Relaxed surfaces of Zr2TiN (Immm)

Miller indices refer to the conventional cell with roughly a = 3.3 Å, b = 4.1 Å, c = 10.0 Å. A slab's termination, or an adsorbate's site, needn't be the most stable one. Unless it was free, the lattice is the bulk crystal's, which may come from another functional.

A (001) slab (3 N, 3 Ti and 6 Zr atoms), relaxed in r2SCAN:
12
Lattice="3.3262 0 0 0 4.0837 0 0 0 28.0119" pbc="T T F"
Zr 0 0 7.585
N 1.663 0 8.985
Ti 1.663 2.042 9.085
Zr 0 0 10.559
Zr 1.663 2.042 12.479
Ti 0 0 14.006
N 0 2.042 14.006
Zr 1.663 2.042 15.533
Zr 0 0 17.453
Ti 1.663 2.042 18.927
N 1.663 0 19.027
Zr 0 0 20.427

A (103) slab (7 N, 7 Ti and 14 Zr atoms), relaxed in r2SCAN:
28
Lattice="4.0837 0 0 -2.0418 7.0513 0 0 0 29.2972" pbc="T T F"
N 0 2.266 7.498
Zr 0 4.445 7.637
Zr 0 0.061 7.78
Ti 2.042 2.281 7.787
Ti 2.042 0 9.918
Zr 0 2.257 9.897
Zr 2.042 4.758 9.982
N 2.042 7.027 9.982
Zr 2.042 6.929 12.185
Ti 0 4.673 12.285
N 2.042 4.689 12.286
Zr 2.042 2.43 12.392
Zr 2.042 4.579 14.547
Ti 0 2.335 14.649
N 2.042 2.335 14.649
Zr 2.042 0.09 14.75
Zr 2.042 2.239 16.905
N 0 7.032 17.011
Ti 2.042 7.047 17.012
Zr 0 4.791 17.112
N 0 4.693 19.315
Zr 0 6.963 19.316
Zr 0 2.412 19.4
Ti 2.042 4.669 19.379
Ti 2.042 2.389 21.51
Zr 0 4.608 21.517
Zr 0 0.225 21.661
N 0 2.403 21.799

A (105) slab (7 N, 7 Ti and 14 Zr atoms), relaxed in r2SCAN:
28
Lattice="4.0837 0 0 -2.0418 9.6941 0 0 0 26.1616" pbc="T T F"
Zr 0 1.867 7.599
N 0 3.959 7.887
Ti 2.042 3.925 8.201
Zr 0 6.036 8.517
Zr 2.042 8.529 9.268
N 0 1.068 9.604
Ti 2.042 1.134 9.688
Zr 0 3.322 10.197
Zr 2.042 5.759 10.868
Ti 0 7.981 11.371
N 2.042 7.964 11.392
Zr 0 0.496 11.807
Zr 2.042 2.907 12.631
Ti 0 5.122 13.081
N 2.042 5.122 13.081
Zr 2.042 7.337 13.531
Zr 2.042 0.054 14.354
Ti 0 2.263 14.791
N 2.042 2.28 14.769
Zr 2.042 4.485 15.294
Zr 0 6.922 15.964
Ti 2.042 9.11 16.474
N 0 9.176 16.557
Zr 2.042 1.715 16.893
Zr 0 4.208 17.645
Ti 2.042 6.319 17.961
N 0 6.285 18.275
Zr 0 8.377 18.563

A (011) slab (8 N, 8 Ti and 16 Zr atoms), relaxed in r2SCAN:
32
Lattice="3.3262 0 0 0 10.7696 0 0 0 30.1149" pbc="T T F"
Ti 0 10.577 7.758
Zr 1.663 2.102 8.747
Zr 0 7.66 8.954
N 1.663 6.235 9.251
N 0 0.786 9.431
Zr 0 4.841 9.888
Zr 1.663 10.151 10.087
Ti 0 1.62 11.27
Ti 1.663 6.892 11.298
Zr 1.663 3.769 12.531
Zr 0 9.108 12.635
N 0 2.354 13.164
N 1.663 7.694 13.175
Zr 1.663 0.942 13.74
Zr 0 6.278 13.754
Ti 0 3.142 15.032
Ti 1.663 8.437 15.082
Zr 1.663 5.301 16.36
Zr 0 10.637 16.375
N 0 3.885 16.94
N 1.663 9.225 16.95
Zr 1.663 2.47 17.48
Zr 0 7.81 17.584
Ti 0 4.687 18.817
Ti 1.663 9.958 18.845
Zr 0 1.428 20.028
Zr 1.663 6.737 20.227
N 1.663 0.023 20.683
N 0 5.344 20.864
Zr 1.663 3.919 21.161
Zr 0 9.477 21.368
Ti 1.663 1.001 22.357
